Relaxed point defects in V5Ga2C3 (R-3m)

Each is one defect in a periodic cell, named by the atoms that it adds and removes. Nearby atoms may have rearranged, and its site needn't be the most stable one. Unless it was free, the lattice is the bulk crystal's, which may come from another functional.

Si in place of one C atom (C26Ga18SiV45), relaxed in r2SCAN:
90
Lattice="-2.9192 3.3708 15.1814 -7.2979 -4.2135 15.1814 -1.4596 -0.8427 30.3628" pbc="T T T"
V -2.911 -1.681 6.509
V -1.457 0.838 6.509
C -1.457 -0.841 7.609
Ga -2.923 -1.687 10.779
Ga -1.451 0.844 10.782
V -4.376 -2.526 12.883
V -2.922 -0.006 12.862
C -5.835 -3.369 13.933
C -4.377 -0.841 13.931
C -1.466 -0.846 13.933
C -2.927 1.693 13.908
V -1.541 0.891 15.099
V -7.291 -4.21 15.173
V -2.918 -1.685 15.159
V -4.376 0.84 15.172
C -4.376 -2.527 16.401
C -2.932 0.006 16.398
V -5.825 -3.363 17.475
V -4.376 -0.854 17.473
V -2.924 1.692 17.464
V -1.663 -0.96 17.596
Ga -7.289 -4.208 19.584
Ga -5.774 -1.719 19.639
Ga -2.977 -1.719 19.639
Ga -4.377 0.838 19.583
V -5.839 -3.371 21.706
V -7.292 -0.843 21.668
V -4.376 -0.837 21.706
V -1.461 -0.843 21.669
V -2.922 1.69 21.69
C -7.298 -2.523 22.782
C -4.376 -2.527 22.794
C -5.84 0.002 22.782
C -2.912 0.002 22.783
V -7.296 -4.212 23.879
V -5.841 -1.681 23.881
V -2.912 -1.681 23.88
V -4.376 0.846 23.881
Ga -5.841 -3.373 25.965
Ga -7.299 -0.836 25.961
Ga -4.378 -0.84 25.958
Ga -1.451 -0.838 25.956
Ga -2.914 1.692 25.963
V -8.752 -1.675 28.046
V -5.839 -1.675 28.045
V -2.916 -1.684 28.043
V -4.385 0.843 28.043
V -7.295 -4.212 28.073
C -7.295 -2.517 29.115
C -4.365 -2.52 29.089
C -5.836 0.001 29.112
C -2.917 -0.011 29.09
V -5.751 -3.321 30.281
V -7.295 -0.839 30.341
V -2.918 1.591 30.28
V -4.38 -0.839 30.353
C -8.765 -1.673 31.58
C -5.824 -1.672 31.58
C -2.916 -1.683 31.582
C -4.38 0.829 31.579
Si -7.294 -4.211 31.741
V -4.368 -2.522 32.646
V -2.916 -0.007 32.645
V -5.846 0.008 32.655
V -7.294 -2.288 32.779
Ga -8.783 -3.353 34.774
Ga -5.808 -3.353 34.775
Ga -7.294 -0.77 34.82
Ga -4.381 -0.839 34.765
V -7.295 -2.522 36.85
V -5.832 0 36.887
C -7.295 -4.212 37.943
C -8.753 -1.688 37.963
C -5.837 -1.688 37.964
C -4.373 0.847 37.964
V -8.75 -3.371 39.051
V -5.84 -3.372 39.05
V -7.296 -0.847 39.063
V -4.375 -0.842 39.062
Ga -7.293 -2.533 41.142
Ga -5.835 -0.001 41.139
V -8.746 -3.372 43.227
V -7.289 -0.848 43.226
C -8.747 -1.689 44.296
V -7.293 -2.528 45.523
C -8.751 -3.383 46.761
C -7.279 -0.837 46.761
V -8.547 -1.802 47.961
Ga -10.215 -2.559 49.956
V -10.214 -2.521 54.232
